Relaxed structures from a DFT study of CHCHCHC adsorbed on Al/Sc-terminated Al3Sc(111)

They can include metastable forms and reference structures, such as a clean host or a free molecule. Learned potentials proposed many of the starting structures, and made any amorphous part.

A slab (Al48C4H3Sc16), relaxed in rev-vdW-DF2 with the first 32 atoms held:
71
Lattice="11.5808 0 0 -5.7904 10.0292 0 0 0 25" pbc="T T F"
Sc 0 0 6
Al 2.895 0 6
Sc 5.79 0 6
Al 8.686 0 6
Al -1.448 2.507 6
Al 1.448 2.507 6
Al 4.343 2.507 6
Al 7.238 2.507 6
Sc -2.895 5.015 6
Al 0 5.015 6
Sc 2.895 5.015 6
Al 5.79 5.015 6
Al -4.343 7.522 6
Al -1.448 7.522 6
Al 1.448 7.522 6
Al 4.343 7.522 6
Al 1.448 0.836 8.364
Al 4.343 0.836 8.364
Al 7.238 0.836 8.364
Al 10.133 0.836 8.364
Sc 0 3.343 8.364
Al 2.895 3.343 8.364
Sc 5.79 3.343 8.364
Al 8.686 3.343 8.364
Al -1.448 5.85 8.364
Al 1.448 5.85 8.364
Al 4.343 5.85 8.364
Al 7.238 5.85 8.364
Sc -2.895 8.358 8.364
Al 0 8.358 8.364
Sc 2.895 8.358 8.364
Al 5.79 8.358 8.364
Al -0.004 1.718 10.748
Sc 2.882 1.69 10.738
Sc 8.69 1.683 10.688
Al -1.426 4.17 10.74
Al 1.422 4.176 10.737
Al 4.358 4.171 10.738
Al -2.916 6.705 10.737
Sc -0.003 6.688 10.746
Al 2.897 6.722 10.727
Al -4.334 9.185 10.743
Al 5.778 1.687 10.82
Al 7.207 4.156 10.762
Sc 5.785 6.685 10.781
Al 1.464 9.192 10.777
Al 4.303 9.186 10.77
Al -1.496 9.18 10.857
Sc 0.008 0.018 13.031
Sc -2.896 5.021 13.031
Sc 2.889 5.044 13.01
Al 8.754 0.028 13.205
Al -1.422 2.539 13.247
Al 7.306 2.543 13.188
Al 1.397 2.551 13.17
Al -0.01 4.97 13.155
Al 1.546 7.555 13.231
Sc 0.034 9.974 13.193
Al 2.819 0.04 13.323
Al 5.779 4.953 13.269
Al -1.52 7.482 13.285
Al -4.3 7.56 13.259
Al 4.321 7.555 13.27
Al 4.286 2.592 13.4
C 4.22 0.901 14.428
C -0.14 8.171 14.638
H 0.207 7.234 15.114
C 5.118 0.498 15.447
C -0.037 9.28 15.555
H 5.473 1.253 16.163
H 0.684 9.179 16.374

A slab (Al48C4H3Sc16), relaxed in rev-vdW-DF2 with the first 32 atoms held:
71
Lattice="11.5808 0 0 -5.7904 10.0292 0 0 0 25" pbc="T T F"
Sc 0 0 6
Al 2.895 0 6
Sc 5.79 0 6
Al 8.686 0 6
Al -1.448 2.507 6
Al 1.448 2.507 6
Al 4.343 2.507 6
Al 7.238 2.507 6
Sc -2.895 5.015 6
Al 0 5.015 6
Sc 2.895 5.015 6
Al 5.79 5.015 6
Al -4.343 7.522 6
Al -1.448 7.522 6
Al 1.448 7.522 6
Al 4.343 7.522 6
Al 1.448 0.836 8.364
Al 4.343 0.836 8.364
Al 7.238 0.836 8.364
Al 10.133 0.836 8.364
Sc 0 3.343 8.364
Al 2.895 3.343 8.364
Sc 5.79 3.343 8.364
Al 8.686 3.343 8.364
Al -1.448 5.85 8.364
Al 1.448 5.85 8.364
Al 4.343 5.85 8.364
Al 7.238 5.85 8.364
Sc -2.895 8.358 8.364
Al 0 8.358 8.364
Sc 2.895 8.358 8.364
Al 5.79 8.358 8.364
Sc 8.682 1.667 10.69
Al -1.421 4.155 10.746
Al 1.424 4.177 10.725
Al 4.344 4.184 10.721
Al 7.202 4.158 10.747
Sc 0.003 6.672 10.725
Sc 5.78 6.68 10.736
Al 0.002 1.707 10.78
Sc 2.886 1.678 10.784
Al 5.778 1.693 10.781
Al -2.9 6.701 10.758
Al 2.889 6.742 10.768
Al -4.311 9.182 10.79
Al -1.465 9.177 10.768
Al 1.455 9.189 10.783
Al 4.319 9.186 10.772
Sc 2.882 5.019 13.017
Sc 8.679 4.99 13.028
Sc 0.041 0.015 13.099
Sc 5.709 0.026 13.164
Al 7.305 2.518 13.183
Al 10.113 2.528 13.163
Al 4.382 2.611 13.189
Al -1.459 7.427 13.208
Al 7.227 7.433 13.219
Al 1.379 2.572 13.262
Al -0.007 4.967 13.255
Al 5.774 4.968 13.266
Al 1.474 7.529 13.265
Al 4.311 7.532 13.278
Al 2.891 10.002 13.257
Al -2.953 9.868 13.352
C 4.257 0.959 14.388
C 1.418 0.796 14.67
H 0.42 0.518 15.107
C 3.599 1.55 15.492
C 2.22 1.408 15.682
H 4.166 2.165 16.206
H 1.752 1.784 16.599

A slab (Al48C4H3Sc16), relaxed in rev-vdW-DF2 with the first 32 atoms held:
71
Lattice="11.5808 0 0 -5.7904 10.0292 0 0 0 25" pbc="T T F"
Sc 0 0 6
Al 2.895 0 6
Sc 5.79 0 6
Al 8.686 0 6
Al -1.448 2.507 6
Al 1.448 2.507 6
Al 4.343 2.507 6
Al 7.238 2.507 6
Sc -2.895 5.015 6
Al 0 5.015 6
Sc 2.895 5.015 6
Al 5.79 5.015 6
Al -4.343 7.522 6
Al -1.448 7.522 6
Al 1.448 7.522 6
Al 4.343 7.522 6
Al 1.448 0.836 8.364
Al 4.343 0.836 8.364
Al 7.238 0.836 8.364
Al 10.133 0.836 8.364
Sc 0 3.343 8.364
Al 2.895 3.343 8.364
Sc 5.79 3.343 8.364
Al 8.686 3.343 8.364
Al -1.448 5.85 8.364
Al 1.448 5.85 8.364
Al 4.343 5.85 8.364
Al 7.238 5.85 8.364
Sc -2.895 8.358 8.364
Al 0 8.358 8.364
Sc 2.895 8.358 8.364
Al 5.79 8.358 8.364
Al -0.014 1.697 10.731
Sc 8.675 1.679 10.694
Al -1.449 4.164 10.734
Al 4.346 4.176 10.733
Al 7.197 4.162 10.745
Al 2.894 6.702 10.748
Sc 2.886 1.683 10.751
Al 5.783 1.712 10.765
Al 1.398 4.154 10.761
Al -2.897 6.714 10.769
Sc 0.008 6.673 10.799
Sc 5.782 6.688 10.753
Al -4.324 9.182 10.764
Al -1.474 9.172 10.777
Al 1.478 9.181 10.761
Al 4.296 9.176 10.765
Sc 0.006 0.032 13.023
Sc 8.667 5.007 13.038
Al -1.449 2.522 13.15
Sc 2.832 4.926 13.141
Al 5.835 4.898 13.14
Sc 0.008 10.027 13.053
Al 8.684 0.051 13.217
Al 4.439 2.473 13.194
Al 7.236 2.501 13.23
Al 1.434 2.437 13.26
Al -0.106 5.03 13.292
Al -1.486 7.536 13.291
Al -4.34 7.553 13.277
Al 1.429 7.599 13.265
Al 4.412 7.652 13.336
Al -2.899 10.015 13.305
C 2.916 6.825 14.307
C 1.211 4.232 14.658
H 0.577 3.514 15.203
C 3.05 5.871 15.348
C 2.277 4.712 15.512
H 3.916 5.938 16.022
H 2.578 4.049 16.332

A slab (Al48C4H3Sc16), relaxed in rev-vdW-DF2 with the first 32 atoms held:
71
Lattice="11.5808 0 0 -5.7904 10.0292 0 0 0 25" pbc="T T F"
Sc 0 0 6
Al 2.895 0 6
Sc 5.79 0 6
Al 8.686 0 6
Al -1.448 2.507 6
Al 1.448 2.507 6
Al 4.343 2.507 6
Al 7.238 2.507 6
Sc -2.895 5.015 6
Al 0 5.015 6
Sc 2.895 5.015 6
Al 5.79 5.015 6
Al -4.343 7.522 6
Al -1.448 7.522 6
Al 1.448 7.522 6
Al 4.343 7.522 6
Al 1.448 0.836 8.364
Al 4.343 0.836 8.364
Al 7.238 0.836 8.364
Al 10.133 0.836 8.364
Sc 0 3.343 8.364
Al 2.895 3.343 8.364
Sc 5.79 3.343 8.364
Al 8.686 3.343 8.364
Al -1.448 5.85 8.364
Al 1.448 5.85 8.364
Al 4.343 5.85 8.364
Al 7.238 5.85 8.364
Sc -2.895 8.358 8.364
Al 0 8.358 8.364
Sc 2.895 8.358 8.364
Al 5.79 8.358 8.364
Sc 2.898 1.672 10.734
Al 4.338 4.178 10.73
Al 7.208 4.188 10.724
Sc 0.008 6.684 10.73
Sc 5.794 6.688 10.741
Al -4.324 9.192 10.739
Al 1.456 9.184 10.742
Al -0.006 1.702 10.759
Al 5.771 1.741 10.769
Sc 8.652 1.684 10.794
Al -1.444 4.177 10.768
Al 1.41 4.154 10.774
Al -2.884 6.717 10.772
Al 2.895 6.734 10.77
Al -1.472 9.171 10.756
Al 4.316 9.181 10.757
Sc 2.864 5.024 13.041
Sc -5.787 10.021 13.043
Sc 5.78 0.074 13.063
Sc 8.605 4.975 13.14
Al -4.293 7.605 13.143
Al -1.341 2.512 13.189
Al 5.672 5.041 13.194
Al 2.935 9.919 13.169
Al -2.923 9.982 13.154
Al 7.293 2.435 13.292
Al 1.433 2.523 13.293
Al 4.256 2.545 13.293
Al -0.009 5.009 13.284
Al -1.463 7.544 13.272
Al 1.441 7.54 13.289
Al 4.322 7.507 13.287
C 7.09 4.202 14.396
C 5.822 1.658 14.657
H 5.595 0.635 15.063
C 6.421 3.838 15.602
C 5.862 2.581 15.763
H 6.324 4.573 16.412
H 5.427 2.286 16.724

A slab (Al48C4H3Sc16), relaxed in rev-vdW-DF2 with the first 32 atoms held:
71
Lattice="11.5808 0 0 -5.7904 10.0292 0 0 0 25" pbc="T T F"
Sc 0 0 6
Al 2.895 0 6
Sc 5.79 0 6
Al 8.686 0 6
Al -1.448 2.507 6
Al 1.448 2.507 6
Al 4.343 2.507 6
Al 7.238 2.507 6
Sc -2.895 5.015 6
Al 0 5.015 6
Sc 2.895 5.015 6
Al 5.79 5.015 6
Al -4.343 7.522 6
Al -1.448 7.522 6
Al 1.448 7.522 6
Al 4.343 7.522 6
Al 1.448 0.836 8.364
Al 4.343 0.836 8.364
Al 7.238 0.836 8.364
Al 10.133 0.836 8.364
Sc 0 3.343 8.364
Al 2.895 3.343 8.364
Sc 5.79 3.343 8.364
Al 8.686 3.343 8.364
Al -1.448 5.85 8.364
Al 1.448 5.85 8.364
Al 4.343 5.85 8.364
Al 7.238 5.85 8.364
Sc -2.895 8.358 8.364
Al 0 8.358 8.364
Sc 2.895 8.358 8.364
Al 5.79 8.358 8.364
Sc 2.884 1.694 10.709
Sc 8.663 1.658 10.729
Al -2.853 6.643 10.668
Sc 0.012 6.672 10.689
Al -4.377 9.251 10.662
Al -0.026 1.69 10.799
Al 5.777 1.707 10.77
Al -1.456 4.156 10.795
Al 1.389 4.154 10.752
Al 4.328 4.19 10.759
Al 7.21 4.162 10.766
Al 2.909 6.717 10.82
Al -1.513 9.162 10.8
Al 1.459 9.181 10.755
Al 4.3 9.172 10.773
Sc 5.829 6.7 10.936
Al -3.801 7.871 12.833
Sc 5.8 0.006 13.046
Sc 2.781 4.963 13.098
Sc 8.554 5.097 13.088
Sc 5.794 9.888 13.082
Al 4.324 2.449 13.199
Al -0.115 4.938 13.239
Al 1.367 7.554 13.153
Al 1.319 2.467 13.251
Al 7.207 2.512 13.259
Al 10.085 2.495 13.272
Al 5.61 4.858 13.277
Al 2.898 9.956 13.259
Al 2.932 0.166 13.394
Al 4.148 7.443 13.37
Al -1.31 7.471 13.355
C 6.177 6.994 13.481
C 4.08 5.754 14.706
C 6.403 6.354 14.795
H 3.227 5.296 15.262
H 7.362 6.428 15.333
C 5.29 5.793 15.45
H 5.388 5.337 16.439
